Relaxed structures from a DFT study of the aqueous cleavage of the Si-N bond of Si(NHSiH3)2(OH)-NHSiH3 (a cluster model of silicon nitride) by water (helped by H2SO4); 3 further explicit waters, its parts already together

They can include metastable forms and fragments. Learned potentials proposed many of the starting structures.

The reactants' complex (23 H, 3 N, 9 O, 1 S and 4 Si atoms, singlet), relaxed in B3LYP-D4 in a continuum of water:
40
pbc="F F F"
O 1.305 -0.296 -0.406
Si -0.001 0.253 -1.213
N 0.019 1.871 -1.707
Si 0.086 2.597 -3.281
N -0.374 -0.823 -2.462
Si 0.182 -2.435 -2.814
N -1.345 0.196 0.045
Si -2.86 1.133 -0.324
O 0.719 -2.529 1.228
O 0.367 3.072 0.971
S 0.941 2.191 2.002
O -0.102 1.151 2.366
O 2.116 1.445 1.426
O 1.352 2.922 3.203
O -1.94 -2.581 0.481
O 3.274 -0.302 3.176
O 0.81 -1.069 3.292
H 1.695 0.32 0.283
H 0.141 2.52 -0.915
H -0.653 1.74 -4.238
H 1.474 2.765 -3.785
H -0.546 3.936 -3.205
H -2.179 -3.108 -0.298
H 1.512 -2.627 -2.197
H 0.265 -2.599 -4.285
H -0.746 -3.469 -2.284
H -1.592 -0.806 0.214
H -2.585 2.546 -0.017
H -3.162 0.912 -1.751
H -3.912 0.573 0.547
H 1.045 -1.857 0.591
H 0.737 -1.72 2.479
H -1.132 -0.512 -3.076
H -2.606 -2.795 1.153
H -0.227 -2.66 0.98
H -0.95 0.531 0.964
H 3.018 0.423 2.552
H 3.642 0.139 3.957
H 0.401 -0.183 2.968
H 1.806 -0.862 3.381

The products' complex (23 H, 3 N, 9 O, 1 S and 4 Si atoms, singlet), relaxed in B3LYP-D4 in a continuum of water:
40
pbc="F F F"
O 2.233 -0.371 0.156
Si 1.276 -1.39 -0.656
N 2.287 -2.374 -1.594
Si 4.011 -2.288 -1.83
N 0.254 -0.355 -1.766
Si 0.973 0.208 -3.339
N -0.984 1.156 2.91
Si -1.187 1.374 4.7
O -1.811 -1.12 1.407
O -2.906 2.859 -1.352
S -2.238 2.04 -0.334
O -0.767 1.947 -0.634
O -2.803 0.649 -0.344
O -2.411 2.618 1.023
O -2.365 -1.215 -2.293
O 1.19 1.829 1.188
O 0.223 -2.276 0.19
H 1.884 0.471 0.57
H 1.844 -3.196 -2.01
H 4.77 -2.69 -0.618
H 4.415 -0.907 -2.185
H 4.348 -3.214 -2.936
H -0.646 -0.855 -1.989
H 2.312 0.745 -3.034
H 0.065 1.252 -3.851
H 1.029 -0.96 -4.236
H -0.024 1.36 2.559
H -0.844 2.78 4.985
H -2.6 1.066 4.99
H -0.259 0.426 5.345
H -2.51 -1.713 1.722
H -2.242 -0.5 0.757
H -0.096 0.503 -1.255
H -1.216 0.194 2.573
H -2.643 -0.544 -1.623
H -2.634 -2.069 -1.921
H 0.481 2.022 0.517
H 1.752 2.618 1.231
H -1.6 1.781 2.327
H -0.563 -1.859 0.651

An intermediate (23 H, 3 N, 9 O, 1 S and 4 Si atoms, singlet), relaxed in B3LYP-D4 in a continuum of water:
40
pbc="F F F"
O -0.102 0.643 1.427
Si -0.245 -0.346 0.077
N -1.254 -1.748 0.181
Si -1.155 -3.226 -0.715
N 0.595 0.057 -1.387
Si -0.136 0.339 -2.947
N 1.326 -1.315 0.768
Si 1.087 -2.285 2.276
O -1.394 3.261 -0.398
O 2.629 2.975 1.677
S 3.081 1.698 2.236
O 1.859 1.118 3.088
O 4.146 1.831 3.211
O 3.345 0.706 1.189
O -1.703 0.7 -0.478
O 1.27 2.941 -0.754
O -3.923 -0.242 -1.451
H -0.802 1.298 1.567
H -2.204 -1.545 0.5
H -1.959 -3.196 -1.966
H 0.267 -3.439 -1.077
H -1.639 -4.365 0.104
H 1.554 -0.283 -1.466
H -0.619 1.733 -3.099
H -1.277 -0.575 -3.2
H 0.919 0.087 -3.959
H 1.667 -1.949 0.035
H 2.395 -2.336 2.965
H 0.073 -1.637 3.123
H 0.671 -3.637 1.856
H -1.763 3.75 -1.149
H -0.407 3.274 -0.53
H 1.065 0.967 2.485
H 2.101 -0.635 0.894
H -2.574 0.333 -0.832
H -1.673 1.717 -0.492
H 1.756 2.968 0.1
H 1.185 1.987 -0.958
H -4.464 -0.705 -0.792
H -3.7 -0.921 -2.109

An intermediate (23 H, 3 N, 9 O, 1 S and 4 Si atoms, singlet), relaxed in B3LYP-D4 in a continuum of water:
40
pbc="F F F"
O -1.347 -0.115 0.17
Si -0.021 -0.15 -0.867
N 0.173 1.008 -2.129
Si 1.304 2.321 -2.199
N 0.947 -1.63 -0.789
Si 2.676 -1.633 -1.115
N -1.393 -1.151 -2.112
Si -2.517 -2.27 -1.262
O -0.046 2.733 1.379
O 0.636 -2.678 1.703
S 0.727 -1.552 2.815
O -0.556 -0.823 2.768
O 0.926 -2.274 4.054
O 1.839 -0.678 2.432
O -2.372 2.456 0.281
O 1.056 0.766 0.176
O -0.571 1.768 3.688
H -1.13 -0.189 1.124
H -0.344 0.881 -2.996
H 1.165 2.909 -3.558
H 2.717 1.901 -2.026
H 1.026 3.395 -1.214
H 0.531 -2.43 -1.27
H 3.077 -3.052 -1.267
H 3.422 -1.025 0.006
H 3.012 -0.903 -2.362
H -0.901 -1.614 -2.886
H -3.664 -1.497 -0.755
H -1.779 -2.973 -0.196
H -2.988 -3.261 -2.26
H -0.968 2.77 0.944
H -0.21 2.396 2.339
H 0.743 -2.28 0.764
H -2.192 1.498 0.131
H -2.462 2.844 -0.604
H -1.957 -0.422 -2.566
H 1.445 0.295 0.943
H 0.445 1.964 0.881
H -0.569 0.805 3.475
H 0.118 1.89 4.36

An intermediate (23 H, 3 N, 9 O, 1 S and 4 Si atoms, singlet), relaxed in B3LYP-D4 in a continuum of water:
40
pbc="F F F"
O -1.566 0.228 0.48
Si -0.361 0.299 -0.638
N -0.019 1.469 -1.837
Si 1.201 2.713 -1.918
N 0.737 -1.183 -0.585
Si 2.493 -1.08 -1.063
N -1.625 -0.631 -1.855
Si -2.701 -1.881 -1.089
O -0.084 3.265 1.649
O 0.474 -2.181 1.985
S 0.565 -1.082 2.984
O -0.746 -0.353 3.004
O 0.902 -1.585 4.316
O 1.62 -0.116 2.514
O -0.127 -3.226 -2.332
O 0.796 1.163 0.508
O -1.041 2.177 3.909
H -1.315 0.15 1.436
H -0.547 1.4 -2.706
H 1.107 3.281 -3.285
H 2.567 2.176 -1.715
H 0.98 3.799 -0.935
H 0.363 -1.947 -1.196
H 3 -2.462 -0.946
H 3.184 -0.163 -0.145
H 2.513 -0.606 -2.459
H -1.145 -1.026 -2.673
H -3.851 -1.167 -0.506
H -1.925 -2.629 -0.087
H -3.161 -2.77 -2.177
H -0.818 3.687 1.176
H -0.467 2.935 2.508
H 0.672 -1.601 0.388
H -0.08 -4.11 -1.934
H 0.414 -3.285 -3.135
H -2.237 0.098 -2.246
H 1.187 0.647 1.323
H 0.42 2.032 0.923
H -0.895 1.226 3.671
H -0.483 2.336 4.685

An intermediate (23 H, 3 N, 9 O, 1 S and 4 Si atoms, singlet), relaxed in B3LYP-D4 in a continuum of water:
40
pbc="F F F"
O 1.615 0.831 -0.324
Si 0.695 -0.523 -0.499
N 1.523 -2.026 -0.72
Si 3.139 -2.439 -0.253
N 0.604 -0.806 1.473
Si 0.045 -2.43 2.025
N 0.674 -0.166 -2.492
Si -0.542 -1.032 -3.503
O -2.195 1.893 -0.958
O -2.441 -0.532 1.569
S -2.52 0.756 2.321
O -3.062 1.815 1.4
O -3.389 0.629 3.492
O -1.133 1.141 2.727
O 0.677 2.674 1.45
O -0.365 3.651 -0.849
O -0.96 -0.442 -0.609
H 1.407 1.457 0.411
H 1.177 -2.6 -1.491
H 4.16 -2.018 -1.251
H 3.251 -3.908 -0.081
H 3.438 -1.754 1.027
H 1.55 -0.642 1.84
H -0.911 -2.982 1.051
H -0.57 -2.273 3.36
H 1.247 -3.282 2.129
H 1.626 -0.331 -2.839
H -0.05 -1.044 -4.899
H -0.645 -2.412 -2.988
H -1.817 -0.301 -3.407
H -1.468 2.634 -0.96
H -2.581 1.872 0.02
H 0.028 -0.069 1.925
H 0.54 0.849 -2.589
H 1.197 3.169 2.099
H -0.034 2.203 1.957
H 0.052 3.428 0.024
H -0.723 4.547 -0.751
H -1.523 -0.561 0.21
H -1.713 1.022 -1.047
